Relaxed surfaces of BaTcO3 (P63/mmc)

Miller indices refer to the conventional cell with roughly a = 5.8 Å, c = 14.0 Å. A slab's termination, or an adsorbate's site, needn't be the most stable one. Unless it was free, the lattice is the bulk crystal's, which may come from another functional.

A (10-11) slab with C added as an adsorbate (24 Ba, 1 C, 72 O and 24 Tc atoms, net moment 1.5 μB), relaxed in RPBE with the first 81 atoms held:
121
Lattice="5.8554 0 0 0 30.2831 0 0 0 25.3562" pbc="T T F"
Tc 0 6.651 7.142
O 0 12.677 7.178
Ba 2.928 12.838 7.229
O 2.928 27.642 7.168
Ba 0 27.771 7.228
O 0 4.839 7.486
O 1.531 7.586 7.493
O 4.325 7.586 7.493
Ba 2.928 4.489 7.725
O 2.928 10.184 7.826
O 1.374 2.346 7.893
O 4.481 2.346 7.893
Ba 0 10.184 7.899
Ba 0 20.144 7.996
Ba 2.928 25.005 7.991
O 0 25.192 7.958
O 1.573 17.623 8.057
O 4.282 17.623 8.057
O 2.928 20.118 8.149
O 1.389 22.704 8.072
O 4.466 22.704 8.072
Tc 0 0.899 8.275
Tc 2.928 16.173 8.392
O 1.415 29.793 8.437
O 4.44 29.793 8.437
O 1.499 14.744 8.522
O 4.357 14.744 8.522
Tc 2.928 8.338 8.774
Tc 0 13.471 8.949
Tc 2.928 28.492 8.897
Tc 0 3.335 8.959
Tc 0 23.429 9.023
Tc 2.928 18.576 9.156
O 1.467 12.089 9.495
O 4.389 12.089 9.495
O 1.467 27.192 9.49
O 4.388 27.192 9.49
Tc 2.928 10.688 9.841
O 2.928 6.654 9.916
O 1.544 9.212 9.994
O 4.311 9.212 9.994
Tc 0 25.826 9.953
O 0 1.628 10.08
O 1.477 4.226 10.058
O 4.378 4.226 10.058
Ba 2.928 1.556 10.167
Ba 0 16.772 10.168
O 2.928 16.643 10.261
Ba 2.928 21.883 10.268
O 1.378 24.406 10.307
O 4.477 24.406 10.307
Ba 0 6.859 10.367
O 1.421 19.298 10.429
O 4.434 19.298 10.429
O 0 21.776 10.376
O 2.928 29.169 10.946
O 0 14.115 11.032
Ba 2.928 13.998 11.105
Ba 0 29.15 11.095
Tc 2.928 5.051 11.231
Tc 0 20.137 11.625
O 2.928 11.074 11.825
Ba 0 11.19 11.751
Ba 2.928 26.321 11.762
O 0 26.302 11.911
O 1.507 5.89 12.427
O 4.349 5.89 12.427
O 1.55 0.782 12.549
O 4.306 0.782 12.549
O 2.928 3.412 12.48
Ba 2.928 18.329 12.49
Ba 0 3.305 12.589
O 0 8.545 12.595
Ba 2.928 8.416 12.688
Ba 0 23.632 12.69
O 1.451 20.962 12.798
O 4.405 20.962 12.798
O 2.928 23.56 12.777
O 1.383 15.977 12.862
O 4.472 15.977 12.862
O 0 18.534 12.94
Tc 2.928 29.639 12.904
Tc 0 14.496 13.016
O 1.458 13.095 13.357
O 4.397 13.095 13.357
O 1.462 28.278 13.367
O 4.393 28.278 13.367
Tc 0 6.611 13.699
Tc 2.928 1.753 13.837
Tc 2.928 11.713 13.905
Tc 2.928 21.764 13.961
Tc 0 26.96 13.953
Tc 0 16.855 14.055
O 1.429 10.44 14.332
O 4.426 10.44 14.332
O 1.512 25.655 14.396
O 4.343 25.655 14.396
Tc 0 9.013 14.465
Tc 2.928 24.242 14.575
O 0 5.068 14.706
O 1.537 2.475 14.78
O 4.318 2.475 14.78
O 1.355 7.563 14.799
O 4.501 7.563 14.799
Ba 0 0.151 14.864
Ba 2.928 5.047 14.858
O 2.928 30.274 14.897
O 0 14.993 15.012
Ba 2.928 15 14.972
O 1.568 22.831 15.001
O 4.288 22.831 15.001
Ba 0 20.713 15.191
O 1.421 17.509 15.438
O 4.435 17.509 15.438
C 2.928 20.312 15.354
Ba 0 12.347 15.629
Ba 2.928 27.655 15.621
O 2.928 12.501 15.676
O 0 27.807 15.684
Tc 2.928 18.458 15.86
O 2.928 20.297 16.711

A (10-11) slab with C added as an adsorbate (24 Ba, 1 C, 72 O and 24 Tc atoms, net moment 1.7 μB), relaxed in RPBE with the first 81 atoms held:
121
Lattice="5.8554 0 0 0 30.2831 0 0 0 25.3562" pbc="T T F"
Tc 0 6.651 7.142
O 0 12.677 7.178
Ba 2.928 12.838 7.229
O 2.928 27.642 7.168
Ba 0 27.771 7.228
O 0 4.839 7.486
O 1.531 7.586 7.493
O 4.325 7.586 7.493
Ba 2.928 4.489 7.725
O 2.928 10.184 7.826
O 1.374 2.346 7.893
O 4.481 2.346 7.893
Ba 0 10.184 7.899
Ba 0 20.144 7.996
Ba 2.928 25.005 7.991
O 0 25.192 7.958
O 1.573 17.623 8.057
O 4.282 17.623 8.057
O 2.928 20.118 8.149
O 1.389 22.704 8.072
O 4.466 22.704 8.072
Tc 0 0.899 8.275
Tc 2.928 16.173 8.392
O 1.415 29.793 8.437
O 4.44 29.793 8.437
O 1.499 14.744 8.522
O 4.357 14.744 8.522
Tc 2.928 8.338 8.774
Tc 0 13.471 8.949
Tc 2.928 28.492 8.897
Tc 0 3.335 8.959
Tc 0 23.429 9.023
Tc 2.928 18.576 9.156
O 1.467 12.089 9.495
O 4.389 12.089 9.495
O 1.467 27.192 9.49
O 4.388 27.192 9.49
Tc 2.928 10.688 9.841
O 2.928 6.654 9.916
O 1.544 9.212 9.994
O 4.311 9.212 9.994
Tc 0 25.826 9.953
O 0 1.628 10.08
O 1.477 4.226 10.058
O 4.378 4.226 10.058
Ba 2.928 1.556 10.167
Ba 0 16.772 10.168
O 2.928 16.643 10.261
Ba 2.928 21.883 10.268
O 1.378 24.406 10.307
O 4.477 24.406 10.307
Ba 0 6.859 10.367
O 1.421 19.298 10.429
O 4.434 19.298 10.429
O 0 21.776 10.376
O 2.928 29.169 10.946
O 0 14.115 11.032
Ba 2.928 13.998 11.105
Ba 0 29.15 11.095
Tc 2.928 5.051 11.231
Tc 0 20.137 11.625
O 2.928 11.074 11.825
Ba 0 11.19 11.751
Ba 2.928 26.321 11.762
O 0 26.302 11.911
O 1.507 5.89 12.427
O 4.349 5.89 12.427
O 1.55 0.782 12.549
O 4.306 0.782 12.549
O 2.928 3.412 12.48
Ba 2.928 18.329 12.49
Ba 0 3.305 12.589
O 0 8.545 12.595
Ba 2.928 8.416 12.688
Ba 0 23.632 12.69
O 1.451 20.962 12.798
O 4.405 20.962 12.798
O 2.928 23.56 12.777
O 1.383 15.977 12.862
O 4.472 15.977 12.862
O 0 18.534 12.94
Tc 2.928 29.63 12.901
Tc 0 14.502 13.023
O 1.463 13.099 13.368
O 4.392 13.099 13.368
O 1.459 28.303 13.384
O 4.396 28.303 13.384
Tc 0 6.825 13.587
Tc 2.928 1.761 13.7
Tc 2.928 11.751 13.943
Tc 2.928 21.84 13.901
Tc 0 26.948 13.952
Tc 0 16.856 14.084
O 1.438 10.483 14.419
O 4.417 10.483 14.419
O 1.511 25.684 14.414
O 4.344 25.684 14.414
Tc 2.928 24.266 14.585
Tc 0 9.137 14.69
Ba 0 0.008 14.844
O 1.357 7.559 14.818
O 4.498 7.559 14.818
O 2.928 0.098 14.882
Ba 2.928 5.418 14.966
O 0 15.015 15.035
Ba 2.928 15.04 14.957
O 1.555 22.848 14.972
O 4.301 22.848 14.972
Ba 0 20.668 15.117
O 1.137 2.826 15.24
O 4.719 2.826 15.24
C 0 3.477 15.294
O 0 4.784 15.263
O 2.928 20.35 15.348
O 1.388 17.611 15.375
O 4.468 17.611 15.375
Ba 2.928 27.658 15.628
Ba 0 12.392 15.703
O 2.928 12.573 15.701
Tc 2.928 18.54 15.72
O 0 27.828 15.702

A (10-11) slab with O added as an adsorbate (24 Ba, 73 O and 24 Tc atoms, net moment 0.1 μB), relaxed in RPBE with the first 81 atoms held:
121
Lattice="5.8554 0 0 0 30.2831 0 0 0 25.3562" pbc="T T F"
Tc 0 6.651 7.142
O 0 12.677 7.178
Ba 2.928 12.838 7.229
O 2.928 27.642 7.168
Ba 0 27.771 7.228
O 0 4.839 7.486
O 1.531 7.586 7.493
O 4.325 7.586 7.493
Ba 2.928 4.489 7.725
O 2.928 10.184 7.826
O 1.374 2.346 7.893
O 4.481 2.346 7.893
Ba 0 10.184 7.899
Ba 0 20.144 7.996
Ba 2.928 25.005 7.991
O 0 25.192 7.958
O 1.573 17.623 8.057
O 4.282 17.623 8.057
O 2.928 20.118 8.149
O 1.389 22.704 8.072
O 4.466 22.704 8.072
Tc 0 0.899 8.275
Tc 2.928 16.173 8.392
O 1.415 29.793 8.437
O 4.44 29.793 8.437
O 1.499 14.744 8.522
O 4.357 14.744 8.522
Tc 2.928 8.338 8.774
Tc 0 13.471 8.949
Tc 2.928 28.492 8.897
Tc 0 3.335 8.959
Tc 0 23.429 9.023
Tc 2.928 18.576 9.156
O 1.467 12.089 9.495
O 4.389 12.089 9.495
O 1.467 27.192 9.49
O 4.388 27.192 9.49
Tc 2.928 10.688 9.841
O 2.928 6.654 9.916
O 1.544 9.212 9.994
O 4.311 9.212 9.994
Tc 0 25.826 9.953
O 0 1.628 10.08
O 1.477 4.226 10.058
O 4.378 4.226 10.058
Ba 2.928 1.556 10.167
Ba 0 16.772 10.168
O 2.928 16.643 10.261
Ba 2.928 21.883 10.268
O 1.378 24.406 10.307
O 4.477 24.406 10.307
Ba 0 6.859 10.367
O 1.421 19.298 10.429
O 4.434 19.298 10.429
O 0 21.776 10.376
O 2.928 29.169 10.946
O 0 14.115 11.032
Ba 2.928 13.998 11.105
Ba 0 29.15 11.095
Tc 2.928 5.051 11.231
Tc 0 20.137 11.625
O 2.928 11.074 11.825
Ba 0 11.19 11.751
Ba 2.928 26.321 11.762
O 0 26.302 11.911
O 1.507 5.89 12.427
O 4.349 5.89 12.427
O 1.55 0.782 12.549
O 4.306 0.782 12.549
O 2.928 3.412 12.48
Ba 2.928 18.329 12.49
Ba 0 3.305 12.589
O 0 8.545 12.595
Ba 2.928 8.416 12.688
Ba 0 23.632 12.69
O 1.451 20.962 12.798
O 4.405 20.962 12.798
O 2.928 23.56 12.777
O 1.383 15.977 12.862
O 4.472 15.977 12.862
O 0 18.534 12.94
Tc 2.928 29.643 12.904
Tc 0 14.485 13.015
O 1.46 13.101 13.362
O 4.395 13.101 13.362
O 1.462 28.274 13.368
O 4.394 28.274 13.368
Tc 0 6.616 13.7
Tc 2.928 1.757 13.834
Tc 2.928 11.727 13.915
Tc 2.928 21.83 13.896
Tc 0 26.97 13.96
Tc -0.001 16.876 14.062
O 1.429 10.452 14.342
O 4.427 10.452 14.342
O 1.513 25.663 14.419
O 4.344 25.662 14.42
Tc 0 9.021 14.465
Tc 2.928 24.267 14.588
O 5.854 5.073 14.707
O 1.539 2.483 14.784
O 4.318 2.482 14.783
O 1.355 7.57 14.797
O 4.501 7.57 14.798
Ba 0 0.177 14.867
Ba 2.929 5.043 14.86
O 2.928 30.276 14.898
O 0 15.031 15.028
Ba 2.927 15.057 14.964
O 1.566 22.812 14.979
O 4.29 22.812 14.978
Ba 0 20.621 15.108
O 2.926 20.214 15.203
O 1.486 17.648 15.268
O 4.364 17.648 15.262
Ba 0 12.364 15.637
Ba 2.928 27.686 15.629
O 2.928 12.529 15.678
O 0.001 27.82 15.687
Tc 2.927 18.55 16.101
O 2.934 18.621 17.809

A (10-11) slab (24 Ba, 72 O and 24 Tc atoms, net moment 0.1 μB), relaxed in RPBE with the first 81 atoms held:
120
Lattice="5.8554 0 0 0 30.2831 0 0 0 25.3562" pbc="T T F"
Tc 0 6.651 7.142
O 0 12.677 7.178
Ba 2.928 12.838 7.229
O 2.928 27.642 7.168
Ba 0 27.771 7.228
O 0 4.839 7.486
O 1.531 7.586 7.493
O 4.325 7.586 7.493
Ba 2.928 4.489 7.725
O 2.928 10.184 7.826
O 1.374 2.346 7.893
O 4.481 2.346 7.893
Ba 0 10.184 7.899
Ba 0 20.144 7.996
Ba 2.928 25.005 7.991
O 0 25.192 7.958
O 1.573 17.623 8.057
O 4.282 17.623 8.057
O 2.928 20.118 8.149
O 1.389 22.704 8.072
O 4.466 22.704 8.072
Tc 0 0.899 8.275
Tc 2.928 16.173 8.392
O 1.415 29.793 8.437
O 4.44 29.793 8.437
O 1.499 14.744 8.522
O 4.357 14.744 8.522
Tc 2.928 8.338 8.774
Tc 0 13.471 8.949
Tc 2.928 28.492 8.897
Tc 0 3.335 8.959
Tc 0 23.429 9.023
Tc 2.928 18.576 9.156
O 1.467 12.089 9.495
O 4.389 12.089 9.495
O 1.467 27.192 9.49
O 4.388 27.192 9.49
Tc 2.928 10.688 9.841
O 2.928 6.654 9.916
O 1.544 9.212 9.994
O 4.311 9.212 9.994
Tc 0 25.826 9.953
O 0 1.628 10.08
O 1.477 4.226 10.058
O 4.378 4.226 10.058
Ba 2.928 1.556 10.167
Ba 0 16.772 10.168
O 2.928 16.643 10.261
Ba 2.928 21.883 10.268
O 1.378 24.406 10.307
O 4.477 24.406 10.307
Ba 0 6.859 10.367
O 1.421 19.298 10.429
O 4.434 19.298 10.429
O 0 21.776 10.376
O 2.928 29.169 10.946
O 0 14.115 11.032
Ba 2.928 13.998 11.105
Ba 0 29.15 11.095
Tc 2.928 5.051 11.231
Tc 0 20.137 11.625
O 2.928 11.074 11.825
Ba 0 11.19 11.751
Ba 2.928 26.321 11.762
O 0 26.302 11.911
O 1.507 5.89 12.427
O 4.349 5.89 12.427
O 1.55 0.782 12.549
O 4.306 0.782 12.549
O 2.928 3.412 12.48
Ba 2.928 18.329 12.49
Ba 0 3.305 12.589
O 0 8.545 12.595
Ba 2.928 8.416 12.688
Ba 0 23.632 12.69
O 1.451 20.962 12.798
O 4.405 20.962 12.798
O 2.928 23.56 12.777
O 1.383 15.977 12.862
O 4.472 15.977 12.862
O 0 18.534 12.94
Tc 2.928 29.645 12.903
Tc 0 14.501 13.015
O 1.461 13.099 13.361
O 4.395 13.099 13.36
O 1.461 28.279 13.366
O 4.395 28.279 13.366
Tc 0 6.612 13.7
Tc 2.928 1.759 13.833
Tc 2.928 11.717 13.906
Tc 2.928 21.855 13.895
Tc 0 26.98 13.96
Tc 0 16.85 14.081
O 1.43 10.444 14.333
O 4.426 10.444 14.333
O 1.512 25.678 14.421
O 4.343 25.678 14.421
Tc 0 9.014 14.464
Tc 2.928 24.29 14.581
O 0 5.07 14.706
O 1.539 2.485 14.783
O 4.317 2.485 14.783
O 1.354 7.566 14.8
O 4.501 7.566 14.8
Ba 0 0.183 14.865
Ba 2.928 5.041 14.86
O 2.928 30.279 14.898
O 0 15.004 15.03
Ba 2.928 15.004 14.957
O 1.553 22.843 14.962
O 4.302 22.843 14.962
Ba 0 20.703 15.134
O 1.396 17.6 15.366
O 4.459 17.6 15.366
O 2.928 20.346 15.357
Ba 0 12.35 15.626
Ba 2.928 27.701 15.63
O 2.928 12.51 15.678
Tc 2.928 18.537 15.711
O 0 27.831 15.688

A (10-11) slab (18 Ba, 54 O and 18 Tc atoms, net moment 1 μB), relaxed in r2SCAN with the first 30 atoms held:
90
Lattice="5.7739 0 0 2.887 14.9571 0 0 0 29.2189" pbc="T T F"
Ba 5.774 3.19 12.613
O 1.455 5.766 12.635
O 4.319 5.766 12.635
O 1.538 0.796 12.706
O 4.236 0.796 12.706
O 2.887 3.347 12.655
Ba 2.887 8.292 12.654
O 5.774 8.256 12.757
Tc 5.774 14.273 13.007
O 4.319 12.961 13.433
O 7.229 12.961 13.433
Tc 5.774 6.516 13.792
Tc 2.887 11.614 13.832
Tc 2.887 1.755 13.872
O 4.319 10.266 14.232
O 7.229 10.266 14.232
Tc 5.774 8.955 14.658
O 2.887 0.015 14.907
O 1.432 2.505 15.029
O 4.342 2.505 15.029
O 5.774 4.923 15.01
O 4.425 7.475 14.959
O 7.122 7.475 14.959
Ba 2.887 14.935 15.01
Ba 2.887 5.081 15.052
O 2.887 12.132 15.771
Ba 5.774 12.28 15.837
Tc 5.774 3.299 16.189
Ba 2.887 9.275 16.54
O 5.774 9.424 16.606
Ba 2.887 4.818 7.929
Ba 5.774 9.797 8.046
O 1.35 2.427 8.075
O 4.424 2.427 8.075
O 5.774 4.907 8.095
O 1.465 7.498 8.086
O 4.309 7.498 8.086
O 2.887 9.916 8.054
Tc 5.774 0.961 8.457
O 4.348 14.621 8.767
O 7.2 14.621 8.767
Tc 2.887 8.133 8.98
Tc 5.774 3.399 9.116
Tc 5.774 13.363 9.24
O 4.403 11.949 9.481
O 7.145 11.949 9.481
Tc 2.887 10.709 9.871
Ba 2.887 1.665 10.205
O 4.2 9.212 10.231
O 7.348 9.212 10.231
O 5.774 1.576 10.265
O 1.473 4.14 10.33
O 4.301 4.14 10.33
O 2.887 6.554 10.27
Ba 5.774 6.665 10.256
O 5.774 13.768 11.093
Ba 2.887 13.886 11.094
Tc 2.887 4.962 11.466
Ba 5.774 10.892 11.788
O 2.887 11.137 11.896
Ba 2.887 1.502 17.156
Ba 5.774 6.66 17.298
O 1.435 4.09 17.409
O 4.339 4.09 17.409
O 2.887 6.581 17.443
O 5.774 1.682 17.492
O 4.261 14.089 17.497
O 7.286 14.089 17.497
Tc 2.887 12.62 17.72
O 4.336 11.307 18.142
O 7.212 11.307 18.142
Tc 5.774 9.968 18.545
Tc 2.887 4.945 18.553
Tc 5.774 0.037 18.706
O 4.344 8.615 18.94
O 7.204 8.615 18.94
Tc 2.887 7.291 19.417
Ba 5.774 3.575 19.635
Ba 5.774 13.145 19.641
O 1.468 5.879 19.684
O 4.306 5.879 19.684
O 2.887 13.209 19.676
O 2.887 3.435 19.91
O 1.317 0.793 20.005
O 4.457 0.793 20.005
Tc 2.887 1.654 20.364
Ba 2.887 10.49 20.407
O 5.774 10.525 20.462
Ba 5.774 7.714 21.059
O 2.887 7.993 21.21

A (21-30) slab (36 Ba, 108 O and 36 Tc atoms), relaxed in r2SCAN:
180
Lattice="14.0965 0 0 0 15.2763 0 0 0 28.864" pbc="T T F"
O 3.524 13.09 8.063
O 3.524 0.397 8.787
Ba 1.264 2.285 8.771
Ba 5.784 2.285 8.771
O 1.322 9.798 8.791
O 5.727 9.798 8.791
O 10.572 8.521 8.995
Tc 2.273 14.1 9.233
Tc 4.775 14.099 9.233
Ba 3.524 10.93 9.526
O 1.169 12.52 9.511
O 5.88 12.52 9.512
O 0.992 4.823 9.569
O 6.056 4.823 9.569
O 3.524 3.311 9.78
Tc 0.201 10.837 9.845
Tc 6.847 10.837 9.845
Ba 10.572 11.107 9.779
O 8.079 9.27 10.005
O 13.066 9.27 10.005
O 8.123 1.82 10.124
O 13.022 1.82 10.124
O 1.147 0.055 10.3
O 5.901 0.055 10.3
Ba 1.361 7.54 10.32
Ba 5.687 7.54 10.32
Tc 9.326 7.851 10.381
Tc 11.819 7.851 10.381
O 10.572 6.249 10.524
O 3.524 5.972 10.687
O 10.572 13.619 10.717
O 3.524 13.728 10.66
O 8.248 11.939 10.911
O 12.897 11.939 10.911
Ba 8.268 4.327 11.01
Ba 12.877 4.327 11.01
Tc 2.267 4.389 10.984
Tc 4.781 4.389 10.984
O 1.224 2.686 11.349
O 5.824 2.686 11.349
Ba 10.572 0.969 11.38
O 1.026 10.481 11.505
O 6.022 10.481 11.505
Tc 7.08 1.084 11.572
Tc 14.065 1.084 11.572
O 10.572 8.67 11.621
O 3.524 8.88 11.587
Ba 3.524 1.131 11.725
O 8.095 7.078 11.757
O 13.05 7.078 11.757
O 8.18 14.761 11.915
O 12.965 14.761 11.915
Tc 9.25 13.121 12.132
Tc 11.895 13.121 12.132
O 1.18 5.461 12.286
O 5.868 5.461 12.286
Ba 1.221 13.15 12.314
Ba 5.827 13.15 12.314
O 10.572 11.581 12.426
O 10.572 3.733 12.495
O 3.524 3.87 12.52
O 3.524 11.37 12.622
O 8.147 2.175 12.859
O 12.998 2.175 12.859
Tc 2.265 9.822 12.9
Tc 4.783 9.822 12.9
Ba 8.308 9.901 12.922
Ba 12.837 9.901 12.922
O 1.169 8.162 13.145
O 5.879 8.162 13.145
O 1.172 0.488 13.213
O 5.876 0.488 13.213
O 10.572 14.131 13.327
Tc 0.008 6.55 13.443
Tc 7.04 6.55 13.443
Ba 10.572 6.493 13.469
Ba 3.524 6.468 13.565
O 3.524 14.229 13.645
O 8.214 4.951 13.711
O 12.931 4.951 13.711
O 8.127 12.522 13.792
O 13.017 12.522 13.792
Ba 1.32 3.251 14.146
Ba 5.728 3.251 14.146
Tc 9.294 3.266 14.051
Tc 11.851 3.266 14.051
O 1.196 10.872 14.245
O 5.852 10.872 14.246
O 10.572 1.736 14.344
O 3.524 9.244 14.346
O 3.524 1.538 14.52
O 10.572 9.306 14.518
O 8.244 7.678 14.618
O 12.901 7.678 14.619
Ba 8.368 0.022 14.718
Ba 12.776 0.022 14.718
Tc 2.246 0.008 14.813
Tc 4.802 0.008 14.813
O 1.079 6.028 15.072
O 5.969 6.028 15.072
O 10.572 4.321 15.219
O 1.165 13.599 15.153
O 5.883 13.599 15.153
Ba 10.572 12.082 15.299
Tc 7.056 12 15.421
Tc 14.089 12 15.421
Ba 3.524 12.057 15.395
O 3.524 4.419 15.537
O 8.22 2.786 15.651
O 12.925 2.786 15.651
O 8.217 10.388 15.719
O 12.928 10.388 15.719
Ba 1.26 8.648 15.942
Ba 5.788 8.648 15.942
O 1.099 1.099 16.005
O 5.949 1.099 16.005
Tc 9.313 8.728 15.964
Tc 11.832 8.728 15.964
O 10.572 7.18 16.242
O 10.572 14.68 16.344
O 3.524 6.969 16.438
O 3.524 14.817 16.37
Ba 8.269 5.4 16.55
Ba 12.876 5.4 16.55
O 8.228 13.089 16.578
O 12.917 13.089 16.578
Tc 2.202 5.429 16.732
Tc 4.847 5.429 16.732
O 1.131 3.789 16.949
O 5.917 3.789 16.949
Ba 10.572 2.142 17.139
O 1.046 11.472 17.107
O 6.002 11.471 17.107
O 3.524 9.88 17.243
Tc 0.031 2.189 17.292
Tc 7.017 2.189 17.292
O 10.572 9.67 17.277
O 8.074 8.069 17.359
O 13.07 8.069 17.359
O 8.272 0.587 17.515
O 12.872 0.587 17.515
Ba 3.524 2.305 17.484
Ba 1.22 14.223 17.854
Ba 5.829 14.223 17.855
Tc 9.316 14.16 17.88
Tc 11.829 14.16 17.88
O 1.2 6.611 17.953
O 5.848 6.611 17.953
O 3.524 4.931 18.147
O 10.572 4.822 18.204
O 10.572 12.578 18.177
O 3.524 12.301 18.34
Tc 2.278 10.699 18.483
Tc 4.77 10.699 18.483
Ba 8.41 11.01 18.544
Ba 12.735 11.01 18.544
O 8.195 3.219 18.564
O 12.95 3.219 18.564
O 1.075 1.453 18.74
O 5.973 1.453 18.74
O 1.031 9.279 18.859
O 6.017 9.28 18.859
Tc 7.249 7.713 19.019
Tc 13.895 7.713 19.019
Ba 3.524 7.443 19.085
O 10.572 15.239 19.084
Ba 10.572 7.62 19.338
O 8.041 13.727 19.295
O 13.104 13.727 19.295
O 8.217 6.03 19.353
O 12.928 6.029 19.353
Tc 9.321 4.45 19.631
Tc 11.824 4.45 19.631
O 3.524 10.029 19.869
Ba 8.312 0.988 20.093
Ba 12.833 0.988 20.094
O 10.572 2.876 20.077
O 8.37 8.752 20.073
O 12.775 8.752 20.073
O 10.572 5.46 20.801

A (10-11) slab (18 Ba, 54 O and 18 Tc atoms), relaxed in r2SCAN with the first 35 atoms held:
90
Lattice="5.7739 0 0 2.887 14.9571 0 0 0 30.3557" pbc="T T F"
O 5.774 13.804 12.195
Ba 2.887 13.952 12.261
Tc 2.887 4.971 12.613
Ba 5.774 10.947 12.964
O 2.887 11.096 13.03
Ba 5.774 3.19 13.749
O 1.538 0.796 13.842
O 4.236 0.796 13.842
O 2.887 3.347 13.791
O 1.455 5.766 13.772
O 4.319 5.766 13.772
Ba 2.887 8.292 13.791
O 5.774 8.256 13.894
Tc 5.774 14.273 14.144
O 4.319 12.961 14.57
O 7.229 12.961 14.57
Tc 5.774 6.516 14.929
Tc 2.887 1.755 15.009
Tc 2.887 11.614 14.969
O 4.319 10.266 15.368
O 7.229 10.266 15.368
Tc 5.774 8.955 15.794
O 2.887 0.015 16.044
O 5.774 4.923 16.147
O 4.425 7.475 16.095
O 7.122 7.475 16.095
Ba 2.887 14.935 16.147
O 1.432 2.505 16.166
O 4.342 2.505 16.166
Ba 2.887 5.081 16.189
O 2.887 12.132 16.908
Ba 5.774 12.28 16.974
Tc 5.774 3.299 17.325
Ba 2.887 9.275 17.677
O 5.774 9.424 17.743
Tc 5.774 6.557 8.473
O 5.774 4.765 8.833
O 1.522 7.467 8.852
O 4.252 7.467 8.852
Ba 2.887 4.504 9.074
O 2.887 9.95 9.146
O 1.366 2.367 9.229
O 4.408 2.367 9.229
Ba 5.774 10.084 9.162
Tc 5.774 0.881 9.566
O 4.325 14.575 9.817
O 7.223 14.575 9.817
Tc 2.887 8.224 10.128
Tc 5.774 13.313 10.244
Tc 5.774 3.317 10.273
O 4.386 11.9 10.631
O 7.162 11.9 10.631
Tc 2.887 10.675 11.002
O 4.255 9.141 11.279
O 7.292 9.141 11.279
Ba 2.887 1.571 11.406
O 5.774 1.615 11.369
O 1.46 4.182 11.411
O 4.314 4.182 11.411
O 2.887 6.583 11.357
Ba 5.774 6.774 11.649
Ba 2.887 1.562 18.544
O 1.419 4.141 18.499
O 4.355 4.141 18.499
Ba 5.774 6.634 18.479
O 5.774 1.707 18.558
O 2.887 6.594 18.569
O 4.216 14.043 18.551
O 7.332 14.043 18.551
Tc 2.887 12.583 18.856
O 4.337 11.28 19.301
O 7.211 11.28 19.301
Tc 2.887 4.891 19.689
Tc 5.774 9.965 19.711
Tc 5.774 0.096 19.843
O 4.348 8.58 20.074
O 7.2 8.58 20.074
Tc 2.887 7.245 20.539
O 2.887 3.379 20.701
O 1.41 0.743 20.75
O 4.364 0.743 20.75
Ba 5.774 3.36 20.802
O 1.472 5.811 20.805
O 4.302 5.811 20.805
O 2.887 13.241 20.789
Ba 5.774 13.338 20.765
Ba 2.887 10.462 21.54
O 5.774 10.472 21.616
Ba 5.774 7.667 22.182
O 2.887 7.944 22.343

A (10-12) slab (18 Ba, 54 O and 18 Tc atoms, net moment 2.7 μB), relaxed in r2SCAN:
90
Lattice="5.7739 0 0 0 17.2837 0 0 0 29.4491" pbc="T T F"
O 1.436 6.237 8.101
O 4.338 6.237 8.101
Ba 0 8.496 8.651
O 2.887 8.604 8.723
O 0 11.206 8.655
Ba 2.887 11.322 8.727
Tc 2.887 6.542 9.088
O 2.887 4.678 9.979
Ba 0 5.051 10.007
Tc 0 11.508 10.543
O 1.492 12.887 10.482
O 4.282 12.887 10.482
O 1.565 7.233 10.645
O 4.209 7.233 10.645
Tc 2.887 8.719 10.75
O 1.442 10.12 10.725
O 4.332 10.12 10.725
Tc 2.887 14.277 10.674
O 1.54 15.771 10.735
O 4.234 15.771 10.735
Tc 2.887 2.93 10.882
Ba 0 0.634 11.277
O 2.887 1.002 11.423
O 1.231 3.183 11.725
O 4.543 3.183 11.725
Tc 2.887 16.416 12.034
Ba 0 8.555 12.63
Ba 0 14.333 12.582
O 2.887 14.396 12.589
O 0 5.625 12.726
Ba 2.887 5.825 12.685
O 2.887 8.634 12.744
O 0 11.572 12.689
Ba 2.887 11.55 12.774
Tc 0 3.665 13.231
O 1.429 16.771 13.401
O 4.345 16.771 13.401
O 0 1.81 13.966
Ba 2.887 1.944 14.191
O 1.355 4.27 14.605
O 4.419 4.27 14.605
O 1.454 7.177 14.734
O 4.32 7.177 14.734
Tc 2.887 8.604 14.725
O 1.454 10.031 14.715
O 4.32 10.031 14.715
Tc 0 11.439 14.678
Tc 0 17.246 14.725
Tc 0 5.769 14.771
O 1.355 12.938 14.844
O 4.419 12.938 14.844
Ba 2.887 15.263 15.258
O 0 15.398 15.483
O 1.429 0.437 16.049
O 4.345 0.437 16.049
Tc 0 13.543 16.218
Ba 2.887 5.657 16.675
O 2.887 8.573 16.705
O 0 11.582 16.723
O 0 5.635 16.76
Ba 0 8.653 16.819
Ba 2.887 11.382 16.764
O 2.887 2.811 16.86
Ba 0 2.875 16.867
Tc 2.887 0.792 17.415
O 1.231 14.024 17.724
O 4.543 14.024 17.724
O 2.887 16.205 18.026
Ba 0 16.574 18.172
Tc 2.887 14.277 18.567
O 1.54 1.436 18.714
O 4.234 1.436 18.714
O 1.442 7.087 18.724
O 4.332 7.087 18.724
Tc 2.887 8.489 18.699
Tc 2.887 2.93 18.775
O 1.565 9.975 18.804
O 4.209 9.975 18.804
Tc 0 5.699 18.906
O 1.492 4.321 18.967
O 4.282 4.321 18.967
Ba 0 12.157 19.442
O 2.887 12.53 19.47
Tc 2.887 10.666 20.361
Ba 2.887 5.886 20.723
O 2.887 8.604 20.726
O 0 6.002 20.794
Ba 0 8.711 20.798
O 1.436 10.97 21.348
O 4.338 10.97 21.348
